Relaxed structures: In0.375Ga0.625As0.0625Sb0.9375/In0.5Al0.5As on In0.85Ga0.15As(001)

Each layer is strained to the substrate's lattice, and an alloy is one quasirandom cell.

Bulk In0.375Ga0.625As0.0625Sb0.9375, strained in its (001) plane (1 As, 10 Ga, 6 In and 15 Sb atoms), relaxed in r2SCAN+rVV10:
32
Lattice="8.515 0 0 0 8.515 0 0 0 12.8898" pbc="T T T"
In 4.304 0.001 0.771
Ga 4.308 4.26 0.752
In 8.454 4.269 0.773
In 8.442 8.501 0.78
Sb 2.236 4.29 2.305
Sb 2.124 8.487 2.435
Sb 6.265 4.28 2.513
Sb 6.359 8.494 2.641
In 2.161 2.176 4.061
Ga 6.336 2.168 4.091
In 2.259 6.343 4.165
Ga 6.259 6.349 4.188
Sb 8.43 2.237 5.66
Sb 8.435 6.285 5.669
Sb 4.329 2.125 5.772
As 4.347 6.378 5.778
Ga 4.291 4.347 7.22
Ga 4.298 8.414 7.223
In 8.501 0.005 7.297
Ga 8.492 4.261 7.304
Sb 2.154 4.274 8.79
Sb 6.368 4.273 8.83
Sb 2.256 8.497 8.89
Sb 6.278 8.499 8.928
Ga 2.187 2.16 10.395
Ga 6.338 2.161 10.393
Ga 2.17 6.353 10.419
Ga 6.356 6.353 10.415
Sb 8.503 2.126 11.883
Sb 8.503 6.386 11.888
Sb 4.279 2.222 12.005
Sb 4.28 6.295 12.003

Bulk In0.5Al0.5As, strained in its (001) plane (In0.5Al0.5As), relaxed in r2SCAN+rVV10:
{"group": "C2", "cell": {"a": 12.042, "b": 12.042, "c": 11.406, "beta": 90.0}, "sites": [["Al", "4c", 0.1212, 0.6249, 0.8702], ["Al", "4c", 0.1214, 0.6251, 0.3798], ["Al", "4c", 0.1249, 0.8712, 0.6212], ["Al", "4c", 0.125, 0.3788, 0.6195], ["As", "2a", 0, 0.2498, 0], ["As", "2a", 0, 0.7367, 0], ["As", "2b", 0, 0.2625, 0.5], ["As", "2b", 0, 0.7499, 0.5], ["As", "4c", 0.0064, 0.9939, 0.7398], ["As", "4c", 0.0065, 0.5067, 0.7396], ["As", "4c", 0.2371, 0.7505, 0.7498], ["As", "4c", 0.2434, 0.4933, 0.4902], ["As", "4c", 0.2437, 0.5062, 0.9898], ["As", "4c", 0.25, 0.2501, 0.7296], ["In", "4c", 0.1249, 0.3793, 0.1296], ["In", "4c", 0.1249, 0.8707, 0.13], ["In", "4c", 0.1293, 0.125, 0.3797], ["In", "4c", 0.1295, 0.125, 0.8703]]}

A superlattice of the two layers (12 Al, 26 As, 13 Ga, 23 In and 22 Sb atoms), relaxed in r2SCAN:
96
Lattice="8.515 0 0 0 8.515 0 0 0 36.4643" pbc="T T T"
Ga 4.329 4.281 0.807
In 8.435 4.303 0.845
In 4.325 8.494 0.817
In 8.421 8.465 0.838
Sb 2.241 4.318 2.34
Sb 2.127 8.465 2.459
Sb 6.26 4.285 2.591
Sb 6.356 8.489 2.71
In 2.163 2.175 4.059
Ga 6.336 2.166 4.14
In 2.261 6.348 4.216
Ga 6.255 6.35 4.245
Sb 8.443 2.237 5.683
Sb 8.436 6.289 5.711
Sb 4.317 2.124 5.797
As 4.344 6.379 5.825
Ga 4.287 4.342 7.248
In 8.507 0.012 7.324
Ga 8.496 4.257 7.328
Ga 4.295 8.419 7.253
Sb 2.153 4.273 8.814
Sb 6.37 4.269 8.848
Sb 2.256 8.499 8.917
Sb 6.281 8.503 8.948
Ga 2.186 2.162 10.412
Ga 6.341 2.162 10.41
Ga 2.168 6.352 10.434
Ga 6.356 6.353 10.428
Sb 8.505 2.128 11.895
Sb 8.504 6.385 11.899
Sb 4.278 2.226 12.012
Sb 4.278 6.293 12.013
In 4.296 0.005 13.658
Ga 4.304 4.257 13.65
In 8.458 4.268 13.671
In 8.444 8.502 13.674
Sb 2.235 4.282 15.209
Sb 2.125 8.499 15.328
Sb 6.266 4.278 15.396
Sb 6.353 8.496 15.512
In 2.163 2.173 16.974
Ga 6.338 2.163 16.96
In 2.275 6.352 17.044
Ga 6.246 6.354 17.051
Sb 8.431 6.282 18.503
Sb 8.409 2.236 18.553
Sb 4.356 2.123 18.659
As 4.355 6.383 18.651
Al 4.306 4.363 20.088
Al 4.31 8.402 20.107
Al 8.467 4.285 20.184
In 8.466 8.493 20.157
As 2.153 4.279 21.366
As 6.36 4.372 21.518
As 2.254 8.495 21.473
As 6.257 8.401 21.624
In 2.193 2.163 22.955
In 6.329 2.16 22.991
In 2.169 6.353 22.99
Al 6.35 6.354 22.999
As 8.409 6.384 24.343
As 0.012 2.125 24.426
As 4.37 6.269 24.47
As 4.251 2.233 24.588
Al 4.288 4.287 25.94
In 8.477 4.284 25.921
In 4.291 8.475 25.941
In 8.477 8.482 25.923
As 2.229 4.37 27.299
As 6.276 4.256 27.416
As 2.122 8.409 27.413
As 6.389 0.003 27.529
In 2.163 2.164 28.768
Al 6.354 2.16 28.782
Al 2.158 6.355 28.755
Al 6.355 6.356 28.769
As 0.003 6.273 30.017
As 8.41 2.233 30.136
As 4.253 6.385 30.13
As 4.366 2.127 30.248
Al 4.281 4.289 31.497
Al 8.486 4.292 31.484
Al 4.281 8.481 31.508
In 8.481 8.475 31.499
As 2.123 4.259 32.749
As 6.386 4.376 32.834
As 2.233 0.003 32.869
As 6.269 8.403 32.956
In 6.364 2.169 34.301
Al 6.355 6.35 34.322
In 2.156 2.171 34.357
In 2.164 6.349 34.351
As 8.391 6.382 35.697
As 8.488 2.128 35.828
As 4.386 6.279 35.809
As 4.292 2.237 35.897
